Relaxed surfaces of MgZnSi2As4 (I-4)

Miller indices refer to the conventional cell with roughly a = 5.8 Å, c = 11.0 Å. A slab's termination, or an adsorbate's site, needn't be the most stable one. Unless it was free, the lattice is the bulk crystal's, which may come from another functional.

A (100) slab with H added as an adsorbate (12 As, 1 H, 3 Mg, 6 Si and 3 Zn atoms, net moment 1 μB), relaxed in r2SCAN with the first 14 atoms held:
25
Lattice="5.7418 0 0 0 10.8959 0 0 0 22.8469" pbc="T T F"
As 1.829 4.798 5.941
As 3.761 6.486 6.055
Si 5.737 5.558 7.394
Si 2.571 8.186 7.382
Zn 2.544 3.197 7.594
Mg 0.651 9.991 7.563
As 4.557 3.914 8.667
As 4.104 9.558 8.693
As 1.448 1.324 8.765
As 1.268 6.888 8.86
Si 2.871 0.066 10.173
Si 0 2.561 10.173
Mg 2.871 5.342 10.173
Zn 0 8.416 10.173
As 4.428 1.159 11.571
As 4.425 6.816 11.552
As 1.292 3.901 11.667
As 1.58 9.678 11.692
Zn 3.302 3.004 12.701
Si 2.786 7.997 12.815
Si 5.737 5.42 12.998
Mg 5.422 8.726 13.279
As 1.333 6.939 14.311
As 4.291 4.312 14.49
H 5.395 3.293 14.754

A (100) slab with H added as an adsorbate (12 As, 1 H, 3 Mg, 6 Si and 3 Zn atoms, net moment 1 μB), relaxed in r2SCAN with the first 14 atoms held:
25
Lattice="5.7418 0 0 0 10.8959 0 0 0 22.8469" pbc="T T F"
As 1.829 4.798 5.941
As 3.761 6.486 6.055
Si 5.737 5.558 7.394
Si 2.571 8.186 7.382
Zn 2.544 3.197 7.594
Mg 0.651 9.991 7.563
As 4.557 3.914 8.667
As 4.104 9.558 8.693
As 1.448 1.324 8.765
As 1.268 6.888 8.86
Si 2.871 0.066 10.173
Si 0 2.561 10.173
Mg 2.871 5.342 10.173
Zn 0 8.416 10.173
As 4.428 1.157 11.569
As 4.414 6.828 11.565
As 1.285 3.889 11.674
As 1.575 9.674 11.691
Zn 3.311 3.014 12.69
Si 2.771 7.958 12.821
Si 5.726 5.401 13.005
Mg 5.527 8.64 13.259
H 3.629 8.81 13.816
As 1.369 6.844 14.338
As 4.305 4.283 14.467

A (100) slab with H added as an adsorbate (12 As, 1 H, 3 Mg, 6 Si and 3 Zn atoms, net moment 1 μB), relaxed in r2SCAN with the first 14 atoms held:
25
Lattice="5.7418 0 0 0 10.8959 0 0 0 22.8469" pbc="T T F"
As 1.829 4.798 5.941
As 3.761 6.486 6.055
Si 5.737 5.558 7.394
Si 2.571 8.186 7.382
Zn 2.544 3.197 7.594
Mg 0.651 9.991 7.563
As 4.557 3.914 8.667
As 4.104 9.558 8.693
As 1.448 1.324 8.765
As 1.268 6.888 8.86
Si 2.871 0.066 10.173
Si 0 2.561 10.173
Mg 2.871 5.342 10.173
Zn 0 8.416 10.173
As 4.409 6.897 11.439
As 4.257 1.393 11.575
As 1.175 3.925 11.664
As 1.713 9.524 11.696
Zn 3.139 3.263 12.819
Si 5.59 5.492 12.843
Mg 5.246 10.193 12.785
Si 3.445 8.304 13.027
H 0.975 6.232 13.537
As 4.099 4.733 14.498
As 2.798 6.802 14.799

A (100) slab with H added as an adsorbate (12 As, 1 H, 3 Mg, 6 Si and 3 Zn atoms, net moment 1 μB), relaxed in r2SCAN with the first 14 atoms held:
25
Lattice="5.7418 0 0 0 10.8959 0 0 0 22.8469" pbc="T T F"
As 1.829 4.798 5.941
As 3.761 6.486 6.055
Si 5.737 5.558 7.394
Si 2.571 8.186 7.382
Zn 2.544 3.197 7.594
Mg 0.651 9.991 7.563
As 4.557 3.914 8.667
As 4.104 9.558 8.693
As 1.448 1.324 8.765
As 1.268 6.888 8.86
Si 2.871 0.066 10.173
Si 0 2.561 10.173
Mg 2.871 5.342 10.173
Zn 0 8.416 10.173
As 4.478 6.92 11.478
As 4.23 1.378 11.555
As 1.604 9.573 11.647
As 1.239 3.901 11.676
Mg 5.046 10.108 12.767
Si 5.645 5.475 12.899
Si 3.117 8.185 12.916
Zn 2.624 2.576 13.233
As 3.756 4.728 14.21
As 1.982 6.443 14.206
H 2.239 1.496 14.277

A (100) slab (12 As, 3 Mg, 6 Si and 3 Zn atoms), relaxed in RPBE:
24
Lattice="5.8558 0 0 0 11.0948 0 0 0 23.0258" pbc="T T F"
As 1.857 4.894 7.184
As 3.821 6.605 7.309
Si 5.851 5.657 8.67
Si 2.614 8.332 8.668
Zn 2.607 3.252 8.857
Mg 0.678 10.16 8.907
As 4.65 4.002 9.984
As 4.172 9.728 9.998
As 1.479 1.35 10.087
As 1.292 7.006 10.161
Si 2.928 0.065 11.513
Si 0 2.615 11.513
Mg 2.928 5.441 11.513
Zn 0 8.567 11.513
As 4.377 1.35 12.939
As 4.564 7.006 12.865
As 1.206 4.002 13.042
As 1.684 9.728 13.027
Mg 5.178 10.16 14.119
Zn 3.248 3.252 14.169
Si 0.005 5.657 14.356
Si 3.242 8.332 14.358
As 2.035 6.605 15.716
As 3.999 4.894 15.842

A (100) slab with H added as an adsorbate (12 As, 1 H, 3 Mg, 6 Si and 3 Zn atoms, net moment 0.4 μB), relaxed in RPBE with the first 14 atoms held:
25
Lattice="5.8558 0 0 0 11.0948 0 0 0 23.0258" pbc="T T F"
As 1.857 4.894 5.934
As 3.821 6.605 6.059
Si 5.851 5.657 7.42
Si 2.614 8.332 7.418
Zn 2.607 3.252 7.607
Mg 0.678 10.16 7.657
As 4.65 4.002 8.734
As 4.172 9.728 8.748
As 1.479 1.35 8.837
As 1.292 7.006 8.911
Si 2.928 0.065 10.263
Si 0 2.615 10.263
Mg 2.928 5.441 10.263
Zn 0 8.567 10.263
As 4.522 1.175 11.664
As 4.488 6.958 11.67
As 1.316 3.989 11.779
As 1.6 9.861 11.794
Zn 3.366 3.048 12.851
Si 2.856 8.215 12.986
Si 5.839 5.529 13.12
Mg 5.472 8.928 13.448
As 1.324 7.117 14.44
As 4.629 4.159 14.663
H 3.602 5.27 14.946

A (100) slab with H added as an adsorbate (12 As, 1 H, 3 Mg, 6 Si and 3 Zn atoms), relaxed in RPBE with the first 14 atoms held:
25
Lattice="5.8558 0 0 0 11.0948 0 0 0 23.0258" pbc="T T F"
As 1.857 4.894 5.934
As 3.821 6.605 6.059
Si 5.851 5.657 7.42
Si 2.614 8.332 7.418
Zn 2.607 3.252 7.607
Mg 0.678 10.16 7.657
As 4.65 4.002 8.734
As 4.172 9.728 8.748
As 1.479 1.35 8.837
As 1.292 7.006 8.911
Si 2.928 0.065 10.263
Si 0 2.615 10.263
Mg 2.928 5.441 10.263
Zn 0 8.567 10.263
As 4.37 1.346 11.692
As 4.557 7.02 11.702
As 1.173 4.009 11.776
As 1.66 9.794 11.86
Mg 5.003 10.02 12.615
Zn 3.191 3.224 12.925
Si 2.91 8.062 13.045
Si 5.745 5.535 13.196
H 3.737 9.013 13.986
As 1.801 6.482 14.525
As 3.883 4.819 14.658

A (100) slab with H added as an adsorbate (12 As, 1 H, 3 Mg, 6 Si and 3 Zn atoms, net moment 1 μB), relaxed in RPBE with the first 14 atoms held:
25
Lattice="5.8558 0 0 0 11.0948 0 0 0 23.0258" pbc="T T F"
As 1.857 4.894 5.934
As 3.821 6.605 6.059
Si 5.851 5.657 7.42
Si 2.614 8.332 7.418
Zn 2.607 3.252 7.607
Mg 0.678 10.16 7.657
As 4.65 4.002 8.734
As 4.172 9.728 8.748
As 1.479 1.35 8.837
As 1.292 7.006 8.911
Si 2.928 0.065 10.263
Si 0 2.615 10.263
Mg 2.928 5.441 10.263
Zn 0 8.567 10.263
As 4.502 7.013 11.564
As 4.338 1.421 11.68
As 1.186 4.009 11.781
As 1.765 9.699 11.819
Mg 5.343 10.368 12.862
Zn 3.176 3.325 12.994
Si 5.676 5.578 12.999
Si 3.531 8.458 13.167
H 0.958 6.308 13.706
As 4.165 4.844 14.701
As 2.863 6.958 14.97

A (110) slab (12 As, 3 Mg, 6 Si and 3 Zn atoms), relaxed in r2SCAN with the first 8 atoms held:
24
Lattice="6.7944 0 0 -1.9421 6.511 0 0 0 24.6706" pbc="T T F"
As 0.171 2.567 11.22
Mg 0 0 11.29
Si 2.426 3.255 11.29
As 2.441 5.613 11.36
As 3.505 2.365 13.189
Si 3.397 0 13.32
Zn -0.971 3.255 13.32
As -0.78 5.732 13.45
As 2.415 5.935 6.875
As -0.205 2.396 7.216
Mg 2.171 3.464 7.533
Si 6.307 0.129 7.701
As -0.82 5.651 9.051
Zn 1.568 6.501 9.185
Si -0.97 3.275 9.252
As 3.599 2.47 9.407
As 2.614 5.796 15.242
Si 0.009 0.008 15.377
As 0.099 2.378 15.409
Mg 2.566 3.224 15.496
Zn 3.133 0.303 16.943
Si 5.422 3.374 16.908
As -1.037 5.686 17.402
As 3.571 2.538 17.869

A (100) slab (16 As, 4 Mg, 8 Si and 4 Zn atoms), relaxed in r2SCAN:
32
Lattice="5.7418 0 0 0 10.8959 0 0 0 25.7178" pbc="T T F"
As 1.819 4.792 7.176
As 3.705 6.517 7.287
Si 5.72 5.582 8.595
Si 2.522 8.206 8.634
Zn 2.55 3.205 8.846
Mg 0.624 10.032 8.835
As 4.584 3.951 9.884
As 1.479 1.342 10.04
As 4.121 9.428 9.98
As 1.194 6.898 10.104
Mg 2.899 5.405 11.32
Si 2.934 0.004 11.386
Si 0.043 2.658 11.427
Zn 5.609 8.26 11.576
As 4.328 1.351 12.708
As 1.577 9.532 12.835
As 1.294 4.084 12.883
As 4.285 6.799 13.01
Zn 3.003 2.812 14.141
Si 5.679 5.452 14.331
Si 2.828 8.106 14.291
Mg 5.714 10.853 14.398
As 1.677 1.45 15.614
As 4.492 3.98 15.738
As 1.392 6.79 15.678
As 4.028 9.399 15.834
Mg 2.247 4.584 16.883
Zn 0.321 8.653 16.872
Si 2.893 0.134 17.123
Si 0.349 2.758 17.084
As 4.908 1.069 18.431
As 1.052 10.24 18.542

A (102) slab (24 As, 6 Mg, 12 Si and 6 Zn atoms), relaxed in r2SCAN with the first 16 atoms held:
48
Lattice="5.7418 0 0 0 15.8302 0 0 0 24.3952" pbc="T T F"
As 1.393 3.773 11.112
As 1.577 7.61 11.129
Mg 2.871 1.667 11.184
Si 2.871 5.625 11.184
Si 2.871 9.582 11.184
Zn 2.871 13.54 11.184
As 1.294 15.463 11.188
As 1.478 11.482 11.307
As 4.263 9.605 13.088
As 4.448 13.443 13.105
Zn 0 3.542 13.16
As 4.165 5.466 13.164
Mg 0 7.5 13.16
Si 0 11.457 13.16
Si 0 15.415 13.16
As 4.349 1.485 13.283
As 1.13 8.119 6.918
As 1.655 11.789 6.914
As 1.087 3.75 7.02
As 1.298 15.567 7.24
Mg 2.378 5.891 7.572
Zn 2.475 1.897 7.702
Si 2.441 9.738 7.716
Si 2.558 13.715 7.819
As 4.445 1.804 9.147
Si 0.081 3.757 9.095
Mg 0.094 11.611 9.077
Zn 0.047 7.641 9.162
As 4.202 9.613 9.241
As 4.366 13.733 9.197
Si 5.732 15.681 9.217
As 4.345 5.637 9.276
As 1.563 3.411 15.112
Si 2.87 5.353 15.146
Zn 2.873 9.424 15.135
As 1.328 11.33 15.107
As 1.427 15.427 15.059
Si 2.938 1.45 15.228
As 1.56 7.349 15.259
Mg 2.992 13.36 15.315
Si 5.389 7.392 16.486
Si 5.333 11.323 16.647
Zn 5.303 15.255 16.676
Mg 5.347 3.218 16.775
As 4.155 5.549 17.123
As 4.307 9.308 17.239
As 3.83 1.232 17.346
As 4.388 13.115 17.567

A (101) slab (24 As, 6 Mg, 12 Si and 6 Zn atoms), relaxed in r2SCAN with the first 22 atoms held:
48
Lattice="6.7944 0 0 -1.9421 10.4082 0 0 0 29.559" pbc="T T F"
Mg 4.368 1.131 11.583
Mg 0 6.335 11.583
As 3.29 3.374 12.24
As -1.079 8.578 12.24
Zn 0.971 2.715 12.853
Zn 3.397 7.919 12.853
As -0.171 4.784 13.63
As 2.255 9.988 13.63
Si 4.368 4.299 14.123
Si 0 9.503 14.123
As 0.78 1.064 14.704
As 3.206 6.268 14.704
Si 5.339 0.678 15.393
Si 0.971 5.882 15.393
As 4.353 2.769 15.919
As -0.015 7.973 15.919
Mg 1.942 2.262 16.663
Mg 4.368 7.466 16.663
As 0.864 4.505 17.319
As 3.29 9.709 17.319
Zn 5.339 3.846 17.933
Zn 0.971 9.05 17.933
As 5.936 1.456 7.425
Zn 1.914 6.255 8.023
Zn 3.676 1.824 8.22
As 4.508 9.499 8.285
As 2.171 3.817 8.517
Si 2.421 8.412 8.966
Si -0.082 3.029 9.096
As 5.625 5.132 9.408
As 1.104 10.301 9.591
Si 3.481 4.797 10.341
Si -1.111 10.03 10.334
As 2.488 6.927 10.857
As 0.001 1.69 10.983
As 1.664 0.686 18.56
As 4.294 5.955 18.719
Si 6.275 0.243 19.217
Si 2.053 5.37 19.227
As 0.955 7.398 19.791
As 4.939 2.098 19.98
Si 2.536 1.695 20.459
Si -1.238 6.823 20.628
As 1.908 3.915 21.097
Mg -0.712 4.194 21.08
As 4.731 9.164 21.133
Mg 1.961 9.149 21.444
As 1.778 0.154 22.209

A (101) slab (24 As, 6 Mg, 12 Si and 6 Zn atoms), relaxed in r2SCAN with the first 24 atoms held:
48
Lattice="6.7944 0 0 -1.9421 10.4082 0 0 0 30.1724" pbc="T T F"
Mg 4.368 1.131 11.583
Mg 0 6.335 11.583
As 3.29 3.374 12.24
As -1.079 8.578 12.24
Zn 0.971 2.715 12.853
Zn 3.397 7.919 12.853
As -0.171 4.784 13.63
As 2.255 9.988 13.63
Si 4.368 4.299 14.123
Si 0 9.503 14.123
As 0.78 1.064 14.704
As 3.206 6.268 14.704
Si 5.339 0.678 15.393
Si 0.971 5.882 15.393
As 4.353 2.769 15.919
As -0.015 7.973 15.919
Mg 1.942 2.262 16.663
Mg 4.368 7.466 16.663
As 0.864 4.505 17.319
As 3.29 9.709 17.319
Zn 5.339 3.846 17.933
Zn 0.971 9.05 17.933
As 1.771 0.711 18.709
As 4.197 5.915 18.709
As 6.015 1.443 7.475
Zn 3.8 1.96 8.286
As 2.278 3.821 8.404
As 4.566 9.522 8.38
Si 0.101 3.028 9.104
As 5.729 5.096 9.416
Si 2.681 8.725 9.545
As 1.119 10.366 9.553
Si 3.566 4.675 10.222
Si -1.046 10.062 10.422
As 2.491 6.808 10.791
As -0.006 1.695 11.001
Si 6.311 0.215 19.212
Si 1.976 5.399 19.243
As 0.785 7.393 19.77
As 5.112 2.191 19.868
Si 2.814 1.86 20.538
Si 5.42 6.728 20.576
As 4.315 8.891 20.965
As 1.997 4.017 21.147
Mg -0.612 4.184 21.162
Mg 1.803 9.066 21.449
Zn -0.952 10.21 22.13
As 2.965 0.816 22.672
